Relaxed structures from a DFT study of the Al-terminated θ-CuAl2(110) / 11.5 Cl atoms per nm² / Al2-terminated θ-CuAl2(110) junction

They can include metastable forms and reference structures, such as a clean host or a free molecule. Learned potentials proposed many of the starting structures, and made any amorphous part.

The stack (Al68Cl7Cu37), relaxed in r2SCAN under constraints:
112
Lattice="8.357 0 0 -4.0471 7.3117 0 0 0 43" pbc="T T F"
Al 3.536 1.273 6.5
Al -0.599 3.71 6.5
Al 3.624 6.147 6.5
Cu 1.425 0.054 7.27
Cu -0.642 1.273 7.27
Cu 5.647 2.492 7.27
Cu 3.58 3.71 7.27
Cu 1.512 4.929 7.27
Cu -0.555 6.147 7.27
Al 5.603 0.054 8.041
Al 1.469 2.492 8.041
Al -2.666 4.929 8.041
Al 0 0 9.392
Al 2.85 0.109 9.392
Al 4.222 2.437 9.392
Al -1.285 2.546 9.392
Al 0.088 4.874 9.392
Al 2.937 4.983 9.392
Al 5.603 0.054 10.744
Al 1.469 2.492 10.744
Al -2.666 4.929 10.744
Cu 1.44 0.075 11.491
Cu -0.635 1.296 11.486
Cu 5.649 2.487 11.522
Cu 3.575 3.688 11.481
Cu 1.497 4.91 11.476
Cu -0.553 6.151 11.507
Al 3.618 6.149 12.078
Al 3.528 1.279 12.339
Al -0.588 3.707 12.329
Al 6.338 1.226 13.601
Al 0.77 1.332 13.611
Al 2.161 3.664 13.598
Al 4.968 3.735 13.594
Al -1.967 6.12 13.582
Al 0.876 6.164 13.579
Al 3.63 6.133 14.649
Al 3.476 1.316 15.115
Al -0.53 3.678 15.092
Cu 1.406 0.04 15.703
Cu 5.652 2.495 15.693
Cu 3.581 3.753 15.745
Cu 1.545 4.933 15.732
Cu -0.554 6.139 15.687
Cu -0.628 1.245 15.777
Al 5.597 0.036 16.133
Al -2.66 4.932 16.192
Al 1.487 2.507 16.479
Cu 3.619 6.152 16.984
Al -0.678 1.253 18.209
Cl 1.261 2.304 18.787
Cl 6.135 2.357 19.174
Cl 3.812 6.615 19.25
Cl 0.41 5.254 20.971
Cl 2.472 1.535 22.542
Cl 4.634 5.181 22.552
Cl 6.66 1.53 22.806
Al 0.441 5.202 23.096
Al -0.773 3.114 24.194
Al 1.678 7.272 24.199
Al 3.115 0.178 24.316
Al 1.835 2.897 24.312
Al 3.128 5.091 24.315
Al -2.227 5.292 24.319
Al 0.449 0.267 25.874
Al 4.5 2.805 25.874
Al 0.451 5.192 25.95
Cu 4.569 0.38 26.356
Cu 2.474 1.536 26.402
Cu 0.381 2.692 26.352
Cu -1.702 3.919 26.353
Cu 4.629 5.191 26.404
Cu 2.604 6.464 26.355
Al 6.654 1.536 27.208
Al 2.49 3.989 27.264
Al -1.588 6.394 27.264
Al 1.044 1.476 28.518
Al 3.905 1.597 28.519
Al 5.269 3.911 28.519
Al -0.255 3.995 28.498
Al 1.156 6.389 28.5
Al 3.99 6.474 28.519
Al 6.652 1.537 29.878
Al 2.522 3.972 29.895
Al -1.622 6.414 29.896
Cu 4.541 0.319 30.609
Cu 2.474 1.537 30.609
Cu 0.406 2.756 30.609
Cu -1.661 3.975 30.609
Cu 4.629 5.193 30.609
Cu 2.561 6.412 30.609
Al 0.363 0.319 31.38
Al 4.585 2.756 31.38
Al 0.45 5.193 31.38
Al 3.116 0.264 32.731
Al 5.966 0.373 32.731
Al -1.019 2.702 32.731
Al 1.831 2.81 32.731
Al 3.204 5.139 32.731
Al -2.303 5.247 32.731
Al 0.363 0.319 34.083
Al 4.585 2.756 34.083
Al 0.45 5.193 34.083
Cu 4.541 0.319 34.853
Cu 2.474 1.537 34.853
Cu 0.406 2.756 34.853
Cu -1.661 3.975 34.853
Cu 4.629 5.193 34.853
Cu 2.561 6.412 34.853
Al 6.652 1.537 35.623
Al 2.517 3.975 35.623
Al -1.617 6.412 35.623

The stack (Al66Cl7Cu36), relaxed in r2SCAN under constraints:
109
Lattice="8.357 0 0 -4.0471 7.3117 0 0 0 43" pbc="T T F"
Al 3.536 1.273 6.5
Al -0.599 3.71 6.5
Al 3.624 6.147 6.5
Cu 1.425 0.054 7.27
Cu -0.642 1.273 7.27
Cu 5.647 2.492 7.27
Cu 3.58 3.71 7.27
Cu 1.512 4.929 7.27
Cu -0.555 6.147 7.27
Al 5.603 0.054 8.041
Al 1.469 2.492 8.041
Al -2.666 4.929 8.041
Al 0 0 9.392
Al 2.85 0.109 9.392
Al 4.222 2.437 9.392
Al -1.285 2.546 9.392
Al 0.088 4.874 9.392
Al 2.937 4.983 9.392
Al 5.603 0.054 10.744
Al 1.469 2.492 10.744
Al -2.666 4.929 10.744
Cu 1.425 0.056 11.497
Cu -0.643 1.267 11.484
Cu 5.643 2.487 11.484
Cu 3.581 3.711 11.497
Cu 1.515 4.93 11.486
Cu -0.554 6.15 11.485
Al 3.539 1.276 12.307
Al -0.6 3.707 12.255
Al 3.625 6.151 12.306
Al 6.307 1.244 13.593
Al 0.768 1.309 13.598
Al 2.158 3.665 13.59
Al 5.003 3.744 13.594
Al -1.969 6.102 13.591
Al 0.871 6.208 13.56
Al -0.607 3.688 14.987
Al 3.55 1.303 15.145
Al 3.651 6.173 15.152
Cu 1.514 4.947 15.641
Cu -0.539 6.149 15.648
Cu 1.449 0.083 15.724
Cu -0.634 1.285 15.721
Cu 5.657 2.5 15.715
Cu 3.6 3.743 15.715
Al 5.616 0.074 16.429
Al 1.457 2.533 16.406
Al -2.617 4.929 16.412
Al 0.208 5.081 17.769
Cl 1.135 3.233 18.698
Cl -1.846 4.896 18.713
Cl 1.209 6.813 18.81
Cl -0.954 1.779 21.179
Cl 2.096 0.559 21.347
Cl 3.639 4.602 21.325
Cl -0.058 4.908 21.872
Al 0.33 0.711 22.905
Al -1.089 3.3 22.886
Al 4.499 3.256 23.038
Al 3.335 1.027 23.205
Al 3.347 5.901 23.226
Al 5.927 0.762 24.448
Al 1.898 3.24 24.551
Al -2.39 5.763 24.583
Cu -0.279 2.068 24.912
Cu 6.012 3.287 25.007
Cu 1.772 0.837 25.128
Cu -0.227 6.907 25.138
Cu 3.929 4.5 25.175
Cu 1.841 5.675 25.156
Al -0.255 4.475 25.856
Al 3.939 2.037 26.011
Al 3.933 6.981 26.026
Al 6.69 2.047 27.187
Al 1.121 2.111 27.214
Al 5.376 4.553 27.244
Al 1.243 7.021 27.233
Al 2.522 4.415 27.269
Al -1.63 6.893 27.263
Al -0.237 4.492 28.543
Al 3.903 2.075 28.634
Al 3.999 6.946 28.637
Cu 1.796 0.85 29.335
Cu -0.272 2.069 29.335
Cu 6.018 3.287 29.335
Cu 3.951 4.506 29.335
Cu 1.883 5.725 29.335
Cu -0.184 6.943 29.335
Al 5.974 0.85 30.106
Al 1.84 3.287 30.106
Al -2.295 5.725 30.106
Al 0.371 0.796 31.457
Al 3.221 0.904 31.457
Al 4.593 3.233 31.457
Al -0.914 3.342 31.457
Al 0.459 5.67 31.457
Al 3.308 5.779 31.457
Al 5.974 0.85 32.809
Al 1.84 3.287 32.809
Al -2.295 5.725 32.809
Cu 1.796 0.85 33.579
Cu -0.272 2.069 33.579
Cu 6.018 3.287 33.579
Cu 3.951 4.506 33.579
Cu 1.883 5.725 33.579
Cu -0.184 6.943 33.579
Al 3.907 2.069 34.349
Al -0.228 4.506 34.349
Al 3.995 6.943 34.349

The stack (Al66Cl7Cu36), relaxed in r2SCAN under constraints:
109
Lattice="8.357 0 0 -4.0471 7.3117 0 0 0 43" pbc="T T F"
Al 3.536 1.273 6.5
Al -0.599 3.71 6.5
Al 3.624 6.147 6.5
Cu 1.425 0.054 7.27
Cu -0.642 1.273 7.27
Cu 5.647 2.492 7.27
Cu 3.58 3.71 7.27
Cu 1.512 4.929 7.27
Cu -0.555 6.147 7.27
Al 5.603 0.054 8.041
Al 1.469 2.492 8.041
Al -2.666 4.929 8.041
Al 0 0 9.392
Al 2.85 0.109 9.392
Al 4.222 2.437 9.392
Al -1.285 2.546 9.392
Al 0.088 4.874 9.392
Al 2.937 4.983 9.392
Al 5.603 0.054 10.744
Al 1.469 2.492 10.744
Al -2.666 4.929 10.744
Cu 1.422 0.054 11.486
Cu -0.644 1.273 11.498
Cu 5.651 2.497 11.484
Cu 3.58 3.717 11.484
Cu 1.511 4.928 11.497
Cu -0.556 6.146 11.487
Al 3.538 1.277 12.254
Al -0.601 3.709 12.307
Al 3.622 6.145 12.307
Al 6.295 1.244 13.598
Al 0.778 1.321 13.591
Al 2.169 3.676 13.598
Al 4.987 3.742 13.594
Al -1.985 6.093 13.563
Al 0.861 6.198 13.591
Al 3.546 1.302 14.989
Al -0.611 3.686 15.149
Al 3.598 6.131 15.15
Cu 1.427 0.05 15.646
Cu -0.57 6.152 15.644
Cu -0.661 1.248 15.724
Cu 5.638 2.488 15.719
Cu 3.572 3.706 15.72
Cu 1.49 4.907 15.724
Al 5.554 0.059 16.418
Al 1.484 2.459 16.418
Al -2.679 4.917 16.426
Al -1.332 7.235 17.766
Cl 4.763 0.061 18.719
Cl 1.843 1.785 18.73
Cl -2.346 5.492 18.782
Cl 7.162 0.87 21.387
Cl 4.347 3.73 21.789
Cl -1.451 7.203 21.822
Cl 1.236 5.123 21.94
Al 2.602 3.758 23.305
Al -0.631 5.642 23.315
Al -0.855 1.574 23.351
Al 1.917 1.302 23.604
Al 5.9 3.85 23.574
Al 4.329 0.986 25.048
Al 4.476 5.827 25.028
Al 0.252 3.453 25.123
Cu 0.205 0.94 25.434
Cu 6.429 2.197 25.43
Cu 4.388 3.428 25.557
Cu 2.356 4.666 25.568
Cu 0.289 5.881 25.569
Cu -1.778 7.06 25.564
Al 2.394 7.085 26.303
Al 2.287 2.215 26.466
Al -1.824 4.636 26.457
Al -0.488 2.21 27.629
Al 5.059 2.159 27.67
Al 0.904 4.572 27.683
Al 3.77 4.698 27.687
Al -3.219 7.037 27.671
Al -0.372 7.138 27.69
Al 2.387 7.092 28.978
Al 2.295 2.193 29.083
Al -1.856 4.64 29.078
Cu 0.18 0.985 29.769
Cu 6.469 2.204 29.769
Cu 4.402 3.422 29.769
Cu 2.334 4.641 29.769
Cu 0.267 5.86 29.769
Cu -1.8 7.078 29.769
Al 4.358 0.985 30.539
Al 0.223 3.422 30.539
Al 4.446 5.86 30.539
Al 7.112 0.931 31.891
Al 1.604 1.04 31.891
Al 2.977 3.368 31.891
Al 5.827 3.477 31.891
Al -1.158 5.805 31.891
Al 1.692 5.914 31.891
Al 4.358 0.985 33.242
Al 0.223 3.422 33.242
Al 4.446 5.86 33.242
Cu 0.18 0.985 34.013
Cu 6.469 2.204 34.013
Cu 4.402 3.422 34.013
Cu 2.334 4.641 34.013
Cu 0.267 5.86 34.013
Cu -1.8 7.078 34.013
Al 2.291 2.204 34.783
Al -1.844 4.641 34.783
Al 2.378 7.078 34.783

The stack (Al66Cl7Cu36), relaxed in r2SCAN under constraints:
109
Lattice="8.357 0 0 -4.0471 7.3117 0 0 0 43" pbc="T T F"
Al 3.536 1.273 6.5
Al -0.599 3.71 6.5
Al 3.624 6.147 6.5
Cu 1.425 0.054 7.27
Cu -0.642 1.273 7.27
Cu 5.647 2.492 7.27
Cu 3.58 3.71 7.27
Cu 1.512 4.929 7.27
Cu -0.555 6.147 7.27
Al 5.603 0.054 8.041
Al 1.469 2.492 8.041
Al -2.666 4.929 8.041
Al 0 0 9.392
Al 2.85 0.109 9.392
Al 4.222 2.437 9.392
Al -1.285 2.546 9.392
Al 0.088 4.874 9.392
Al 2.937 4.983 9.392
Al 5.603 0.054 10.744
Al 1.469 2.492 10.744
Al -2.666 4.929 10.744
Cu 1.429 0.056 11.494
Cu -0.645 1.262 11.481
Cu 5.642 2.488 11.483
Cu 3.579 3.716 11.49
Cu 1.51 4.928 11.488
Cu -0.554 6.149 11.496
Al 3.542 1.278 12.301
Al -0.605 3.701 12.251
Al 3.622 6.15 12.3
Al 6.287 1.245 13.573
Al 0.755 1.327 13.583
Al 2.177 3.65 13.582
Al 5.005 3.74 13.579
Al -1.982 6.091 13.594
Al 0.88 6.207 13.573
Al -0.581 3.723 14.945
Al 3.511 1.259 15.073
Al 3.642 6.158 15.066
Cu 1.518 4.901 15.639
Cu 1.422 0.105 15.689
Cu -0.678 1.285 15.692
Cu 3.63 3.722 15.713
Cu -0.544 6.142 15.654
Al 5.659 2.507 16.039
Al 1.45 2.516 16.399
Al -2.638 5.091 16.485
Al 1.582 7.241 16.45
Al 0.187 5.031 17.774
Cl 1.008 3.143 18.71
Cl -1.851 5.008 18.779
Cl 1.288 6.722 18.794
Cl 6.799 1.801 21.71
Cl 0.362 5.042 21.833
Cl 3.668 3.258 21.91
Cl -2.363 7.205 21.91
Al 5.247 2.015 23.143
Al -0.548 6.417 23.181
Al 3.591 4.488 23.816
Al -3.49 6.676 23.812
Cu 4.281 0.633 24.668
Al -2.055 4.356 24.939
Al 2.332 6.702 25.07
Al 2.169 1.872 25.352
Cu 6.33 1.853 25.696
Cu 4.294 3.047 25.733
Cu 0.157 5.556 25.719
Cu -1.875 6.752 25.719
Cu 0.067 0.661 25.804
Cu 2.21 4.299 25.807
Al 0.004 3.148 26.42
Al 4.372 5.501 26.644
Al 4.289 0.625 26.968
Al 7.022 0.6 27.905
Al 1.476 0.683 27.932
Al 2.872 3.054 27.936
Al 5.707 3.134 27.894
Al -1.271 5.48 27.896
Al 1.588 5.558 27.91
Al 0.074 3.107 29.178
Al 4.345 5.517 29.274
Al 4.226 0.66 29.506
Cu 0.057 0.655 30.03
Cu 6.347 1.874 30.03
Cu 4.279 3.092 30.03
Cu 2.212 4.311 30.03
Cu 0.145 5.53 30.03
Cu -1.923 6.748 30.03
Al 2.168 1.874 30.8
Al -1.967 4.311 30.8
Al 2.256 6.748 30.8
Al 4.922 1.819 32.152
Al -0.586 1.928 32.152
Al 0.787 4.257 32.152
Al 3.637 4.365 32.152
Al -3.348 6.694 32.152
Al -0.498 6.802 32.152
Al 2.168 1.874 33.503
Al -1.967 4.311 33.503
Al 2.256 6.748 33.503
Cu 0.057 0.655 34.274
Cu 6.347 1.874 34.274
Cu 4.279 3.092 34.274
Cu 2.212 4.311 34.274
Cu 0.145 5.53 34.274
Cu -1.923 6.748 34.274
Al 4.235 0.655 35.044
Al 0.101 3.092 35.044
Al 4.323 5.53 35.044

One of the parted halves (Al33Cl3Cu17), relaxed in r2SCAN with the first 21 atoms held:
53
Lattice="8.357 0 0 -4.0471 7.3117 0 0 0 43" pbc="T T F"
Al 3.536 1.273 6.5
Al -0.599 3.71 6.5
Al 3.624 6.147 6.5
Cu 1.425 0.054 7.27
Cu -0.642 1.273 7.27
Cu 5.647 2.492 7.27
Cu 3.58 3.71 7.27
Cu 1.512 4.929 7.27
Cu -0.555 6.147 7.27
Al 5.603 0.054 8.041
Al 1.469 2.492 8.041
Al -2.666 4.929 8.041
Al 0 0 9.392
Al 2.85 0.109 9.392
Al 4.222 2.437 9.392
Al -1.285 2.546 9.392
Al 0.088 4.874 9.392
Al 2.937 4.983 9.392
Al 5.603 0.054 10.744
Al 1.469 2.492 10.744
Al -2.666 4.929 10.744
Cu 1.431 0.057 11.501
Cu -0.647 1.251 11.497
Cu 5.628 2.469 11.508
Cu 3.579 3.705 11.492
Cu 1.519 4.943 11.497
Cu -0.549 6.172 11.518
Al -0.609 3.707 12.077
Al 3.524 1.287 12.323
Al 3.631 6.143 12.261
Al 6.301 1.235 13.622
Al 0.754 1.316 13.589
Al 2.179 3.645 13.572
Al 5.025 3.75 13.593
Al -1.989 6.109 13.615
Al 0.867 6.195 13.626
Al -0.605 3.717 14.638
Al 3.55 6.17 14.905
Al 3.602 1.161 15.053
Cu 1.405 0.068 15.687
Cu 3.643 3.703 15.662
Cu 1.494 4.852 15.702
Cu -0.663 1.368 15.79
Cu -0.554 6.067 15.766
Al 1.548 2.469 16.12
Al 5.654 2.508 16.154
Al -2.753 5.083 16.333
Al 1.618 7.181 16.502
Al -0.382 4.037 17.281
Al 0.213 0.163 17.802
Cl 2.53 6.824 18.678
Cl -0.463 3.954 19.383
Cl 1.372 0.641 19.493

One of the parted halves (Al33Cl4Cu19), relaxed in r2SCAN with the first 27 atoms held:
56
Lattice="8.357 0 0 -4.0471 7.3117 0 0 0 43" pbc="T T F"
Cu 1.939 1.108 30.319
Cu -0.128 2.327 30.319
Cu 6.161 3.546 30.319
Cu 4.094 4.764 30.319
Cu 2.027 5.983 30.319
Cu -0.041 7.201 30.319
Al 6.118 1.108 31.089
Al 1.983 3.546 31.089
Al -2.152 5.983 31.089
Al 0.514 1.054 32.441
Al 3.364 1.163 32.441
Al 4.736 3.491 32.441
Al -0.771 3.6 32.441
Al 0.602 5.928 32.441
Al 3.451 6.037 32.441
Al 6.118 1.108 33.792
Al 1.983 3.546 33.792
Al -2.152 5.983 33.792
Cu 1.939 1.108 34.563
Cu -0.128 2.327 34.563
Cu 6.161 3.546 34.563
Cu 4.094 4.764 34.563
Cu 2.027 5.983 34.563
Cu -0.041 7.201 34.563
Al 4.05 2.327 35.333
Al -0.085 4.764 35.333
Al 4.138 7.201 35.333
Cl 0.698 2.275 22.26
Cl 2.031 5.836 22.37
Cl 4.299 1.518 22.537
Cl -1.266 5.697 22.964
Al 0.467 6.945 23.682
Al 0.364 1.216 24.071
Al 3.447 6.288 24.143
Cu 4.037 2.252 24.766
Al -2.217 6.025 25.157
Al 6.207 1.119 25.524
Al 1.96 3.539 25.626
Cu 4.083 4.756 25.949
Cu 1.918 1.098 26.029
Cu -0.061 7.25 26.044
Cu 6.113 3.554 26.061
Cu 1.978 5.981 26.095
Cu -0.138 2.379 26.186
Al -0.206 4.837 26.757
Al 4.165 7.18 26.971
Al 4.054 2.341 27.097
Al 6.804 2.277 28.236
Al 1.311 2.368 28.237
Al 2.684 4.737 28.21
Al 5.486 4.819 28.188
Al -1.467 7.16 28.195
Al 1.366 7.233 28.204
Al -0.093 4.772 29.518
Al 4.131 7.2 29.608
Al 4.052 2.328 29.68

One of the parted halves (Al32Cl4Cu17), relaxed in r2SCAN with the first 21 atoms held:
53
Lattice="8.357 0 0 -4.0471 7.3117 0 0 0 43" pbc="T T F"
Al 3.536 1.273 6.5
Al -0.599 3.71 6.5
Al 3.624 6.147 6.5
Cu 1.425 0.054 7.27
Cu -0.642 1.273 7.27
Cu 5.647 2.492 7.27
Cu 3.58 3.71 7.27
Cu 1.512 4.929 7.27
Cu -0.555 6.147 7.27
Al 5.603 0.054 8.041
Al 1.469 2.492 8.041
Al -2.666 4.929 8.041
Al 0 0 9.392
Al 2.85 0.109 9.392
Al 4.222 2.437 9.392
Al -1.285 2.546 9.392
Al 0.088 4.874 9.392
Al 2.937 4.983 9.392
Al 5.603 0.054 10.744
Al 1.469 2.492 10.744
Al -2.666 4.929 10.744
Cu 1.433 0.06 11.496
Cu -0.644 1.264 11.472
Cu 5.644 2.49 11.478
Cu 3.582 3.715 11.481
Cu 1.507 4.922 11.482
Cu -0.556 6.147 11.515
Al 3.545 1.287 12.331
Al -0.605 3.693 12.293
Al 3.622 6.15 12.281
Al 0.717 1.339 13.583
Al 6.291 1.267 13.587
Al 2.191 3.628 13.57
Al 4.995 3.71 13.601
Al -1.992 6.085 13.603
Al 0.903 6.205 13.569
Al 3.648 6.157 15.029
Al -0.719 3.681 15.065
Al 3.609 1.302 15.179
Cu 1.431 0.154 15.64
Cu 1.491 4.839 15.591
Cu -0.523 6.16 15.631
Cu 7.604 1.285 15.713
Cu 3.667 3.732 15.72
Al 1.432 2.504 16.404
Al -2.642 5.165 16.48
Al 1.631 7.162 16.455
Al 5.601 2.499 16.676
Al 0.252 4.98 17.76
Cl 0.864 3.024 18.691
Cl 5.231 2.383 18.805
Cl -1.709 5.42 18.758
Cl 1.648 6.411 18.751

One of the parted halves (Al34Cl3Cu19), relaxed in r2SCAN with the first 27 atoms held:
56
Lattice="8.357 0 0 -4.0471 7.3117 0 0 0 43" pbc="T T F"
Cu 1.939 1.108 30.319
Cu -0.128 2.327 30.319
Cu 6.161 3.546 30.319
Cu 4.094 4.764 30.319
Cu 2.027 5.983 30.319
Cu -0.041 7.201 30.319
Al 6.118 1.108 31.089
Al 1.983 3.546 31.089
Al -2.152 5.983 31.089
Al 0.514 1.054 32.441
Al 3.364 1.163 32.441
Al 4.736 3.491 32.441
Al -0.771 3.6 32.441
Al 0.602 5.928 32.441
Al 3.451 6.037 32.441
Al 6.118 1.108 33.792
Al 1.983 3.546 33.792
Al -2.152 5.983 33.792
Cu 1.939 1.108 34.563
Cu -0.128 2.327 34.563
Cu 6.161 3.546 34.563
Cu 4.094 4.764 34.563
Cu 2.027 5.983 34.563
Cu -0.041 7.201 34.563
Al 4.05 2.327 35.333
Al -0.085 4.764 35.333
Al 4.138 7.201 35.333
Cl 2.052 5.723 22.147
Cl 1.666 1.354 22.305
Cl -1.142 5.172 23.057
Al 0.638 6.302 23.868
Al 3.41 1.395 23.953
Al 3.515 5.752 24.01
Al 0.328 0.786 24.102
Cu 4.497 3.402 24.458
Al 6.098 1.273 25.146
Al -2.211 5.894 25.197
Al 2.089 3.545 25.456
Cu 1.9 1.06 26.015
Cu -0.118 2.367 26.008
Cu 2.001 6.04 25.953
Cu -0.106 7.18 26.052
Cu 6.175 3.592 26.222
Cu 4.113 4.868 26.303
Al -0.083 4.78 26.793
Al 4.087 2.291 26.897
Al 4.071 7.282 26.949
Al 6.812 2.25 28.209
Al 1.302 2.35 28.181
Al 2.61 4.714 28.229
Al -1.458 7.198 28.216
Al 1.355 7.231 28.173
Al 5.54 4.871 28.302
Al -0.079 4.777 29.523
Al 4.043 2.319 29.575
Al 4.138 7.204 29.602

One of the parted halves (Al32Cl3Cu17), relaxed in r2SCAN with the first 21 atoms held:
52
Lattice="8.357 0 0 -4.0471 7.3117 0 0 0 43" pbc="T T F"
Al 3.536 1.273 6.5
Al -0.599 3.71 6.5
Al 3.624 6.147 6.5
Cu 1.425 0.054 7.27
Cu -0.642 1.273 7.27
Cu 5.647 2.492 7.27
Cu 3.58 3.71 7.27
Cu 1.512 4.929 7.27
Cu -0.555 6.147 7.27
Al 5.603 0.054 8.041
Al 1.469 2.492 8.041
Al -2.666 4.929 8.041
Al 0 0 9.392
Al 2.85 0.109 9.392
Al 4.222 2.437 9.392
Al -1.285 2.546 9.392
Al 0.088 4.874 9.392
Al 2.937 4.983 9.392
Al 5.603 0.054 10.744
Al 1.469 2.492 10.744
Al -2.666 4.929 10.744
Cu 1.43 0.057 11.493
Cu -0.645 1.262 11.482
Cu 5.642 2.488 11.483
Cu 3.58 3.717 11.49
Cu 1.51 4.928 11.488
Cu -0.554 6.149 11.496
Al 3.543 1.278 12.299
Al -0.605 3.701 12.251
Al 3.622 6.151 12.299
Al 6.287 1.245 13.574
Al 0.755 1.326 13.582
Al 2.177 3.649 13.581
Al 5.005 3.741 13.578
Al -1.982 6.091 13.592
Al 0.879 6.208 13.571
Al -0.58 3.724 14.943
Al 3.513 1.259 15.067
Al 3.642 6.16 15.061
Cu 1.52 4.903 15.635
Cu 1.422 0.106 15.689
Cu -0.677 1.286 15.694
Cu 3.63 3.722 15.71
Cu -0.545 6.145 15.651
Al 5.659 2.507 16.041
Al 1.453 2.516 16.388
Al 1.583 7.242 16.447
Al -2.64 5.091 16.475
Al 0.181 5.026 17.756
Cl 1.001 3.147 18.715
Cl -1.844 5.022 18.794
Cl 1.285 6.704 18.808

One of the parted halves (Al34Cl4Cu19), relaxed in r2SCAN with the first 27 atoms held:
57
Lattice="8.357 0 0 -4.0471 7.3117 0 0 0 43" pbc="T T F"
Cu 1.939 1.108 30.319
Cu -0.128 2.327 30.319
Cu 6.161 3.546 30.319
Cu 4.094 4.764 30.319
Cu 2.027 5.983 30.319
Cu -0.041 7.201 30.319
Al 6.118 1.108 31.089
Al 1.983 3.546 31.089
Al -2.152 5.983 31.089
Al 0.514 1.054 32.441
Al 3.364 1.163 32.441
Al 4.736 3.491 32.441
Al -0.771 3.6 32.441
Al 0.602 5.928 32.441
Al 3.451 6.037 32.441
Al 6.118 1.108 33.792
Al 1.983 3.546 33.792
Al -2.152 5.983 33.792
Cu 1.939 1.108 34.563
Cu -0.128 2.327 34.563
Cu 6.161 3.546 34.563
Cu 4.094 4.764 34.563
Cu 2.027 5.983 34.563
Cu -0.041 7.201 34.563
Al 4.05 2.327 35.333
Al -0.085 4.764 35.333
Al 4.138 7.201 35.333
Cl 4.228 2.387 20.621
Cl 2.967 5.135 22.129
Cl 1.067 2.172 22.156
Cl -0.575 6.371 22.219
Al 3.301 2.858 22.454
Al 3.783 0.304 23.898
Al 0.478 1.033 24.068
Al 3.526 6.119 24.106
Cu 4.105 2.491 24.674
Al 6.191 1.077 25.226
Al -2.204 5.992 25.448
Al 2.007 3.542 25.605
Cu 2.014 1.104 26.005
Cu 6.15 3.491 26.022
Cu 4.119 4.731 26.05
Cu -0.107 2.304 26.077
Cu 2.042 5.989 26.077
Cu -0.016 7.166 26.204
Al -0.124 4.73 26.771
Al 4.139 7.211 26.953
Al 4.118 2.298 27.096
Al 6.847 2.288 28.196
Al 1.309 2.359 28.211
Al 2.69 4.722 28.216
Al 5.51 4.793 28.2
Al -1.481 7.148 28.226
Al 1.424 7.259 28.232
Al -0.093 4.767 29.508
Al 4.138 7.2 29.582
Al 4.048 2.332 29.687

One of the parted halves (Al32Cl4Cu17), relaxed in r2SCAN with the first 21 atoms held:
53
Lattice="8.357 0 0 -4.0471 7.3117 0 0 0 43" pbc="T T F"
Al 3.536 1.273 6.5
Al -0.599 3.71 6.5
Al 3.624 6.147 6.5
Cu 1.425 0.054 7.27
Cu -0.642 1.273 7.27
Cu 5.647 2.492 7.27
Cu 3.58 3.71 7.27
Cu 1.512 4.929 7.27
Cu -0.555 6.147 7.27
Al 5.603 0.054 8.041
Al 1.469 2.492 8.041
Al -2.666 4.929 8.041
Al 0 0 9.392
Al 2.85 0.109 9.392
Al 4.222 2.437 9.392
Al -1.285 2.546 9.392
Al 0.088 4.874 9.392
Al 2.937 4.983 9.392
Al 5.603 0.054 10.744
Al 1.469 2.492 10.744
Al -2.666 4.929 10.744
Cu 1.433 0.06 11.497
Cu -0.644 1.264 11.472
Cu 5.644 2.49 11.478
Cu 3.582 3.715 11.481
Cu 1.507 4.923 11.482
Cu -0.556 6.147 11.515
Al 3.545 1.287 12.331
Al -0.606 3.694 12.292
Al 3.622 6.15 12.281
Al 0.718 1.343 13.582
Al 6.292 1.268 13.587
Al 2.19 3.632 13.571
Al 4.995 3.71 13.601
Al -1.992 6.087 13.603
Al 0.904 6.206 13.568
Al 3.648 6.163 15.028
Al -0.716 3.685 15.063
Al 3.61 1.307 15.178
Cu 1.432 0.159 15.64
Cu 1.492 4.844 15.593
Cu -0.521 6.166 15.631
Cu 7.605 1.29 15.713
Cu 3.669 3.738 15.72
Al 1.433 2.507 16.407
Al -2.64 5.168 16.475
Al 1.633 7.167 16.457
Al 5.605 2.504 16.672
Al 0.258 4.984 17.763
Cl 0.863 3.027 18.695
Cl 5.231 2.389 18.8
Cl -1.704 5.43 18.754
Cl 1.65 6.415 18.756

One of the parted halves (Al34Cl3Cu19), relaxed in r2SCAN with the first 27 atoms held:
56
Lattice="8.357 0 0 -4.0471 7.3117 0 0 0 43" pbc="T T F"
Cu 1.939 1.108 30.319
Cu -0.128 2.327 30.319
Cu 6.161 3.546 30.319
Cu 4.094 4.764 30.319
Cu 2.027 5.983 30.319
Cu -0.041 7.201 30.319
Al 6.118 1.108 31.089
Al 1.983 3.546 31.089
Al -2.152 5.983 31.089
Al 0.514 1.054 32.441
Al 3.364 1.163 32.441
Al 4.736 3.491 32.441
Al -0.771 3.6 32.441
Al 0.602 5.928 32.441
Al 3.451 6.037 32.441
Al 6.118 1.108 33.792
Al 1.983 3.546 33.792
Al -2.152 5.983 33.792
Cu 1.939 1.108 34.563
Cu -0.128 2.327 34.563
Cu 6.161 3.546 34.563
Cu 4.094 4.764 34.563
Cu 2.027 5.983 34.563
Cu -0.041 7.201 34.563
Al 4.05 2.327 35.333
Al -0.085 4.764 35.333
Al 4.138 7.201 35.333
Cl 4.054 2.28 20.616
Cl 0.9 2.218 22.182
Cl 2.888 5.067 22.151
Al 3.176 2.74 22.484
Al 3.499 0.23 23.816
Al 0.471 0.985 24.079
Al 3.425 6.108 24.1
Cu 4.019 2.4 24.711
Al 6.145 1.06 25.204
Al -2.234 6.002 25.212
Al 1.975 3.543 25.617
Cu 6.111 3.499 25.983
Cu 4.101 4.748 26.042
Cu 1.952 1.108 26.077
Cu -0.157 2.319 26.072
Cu 2.004 5.985 26.101
Cu -0.026 7.236 26.178
Al -0.192 4.782 26.716
Al 4.13 7.201 26.923
Al 4.082 2.332 27.111
Al 6.83 2.301 28.193
Al 1.296 2.359 28.214
Al 2.679 4.724 28.221
Al 5.499 4.793 28.19
Al -1.488 7.142 28.221
Al 1.41 7.258 28.232
Al -0.098 4.771 29.502
Al 4.138 7.201 29.576
Al 4.046 2.332 29.699
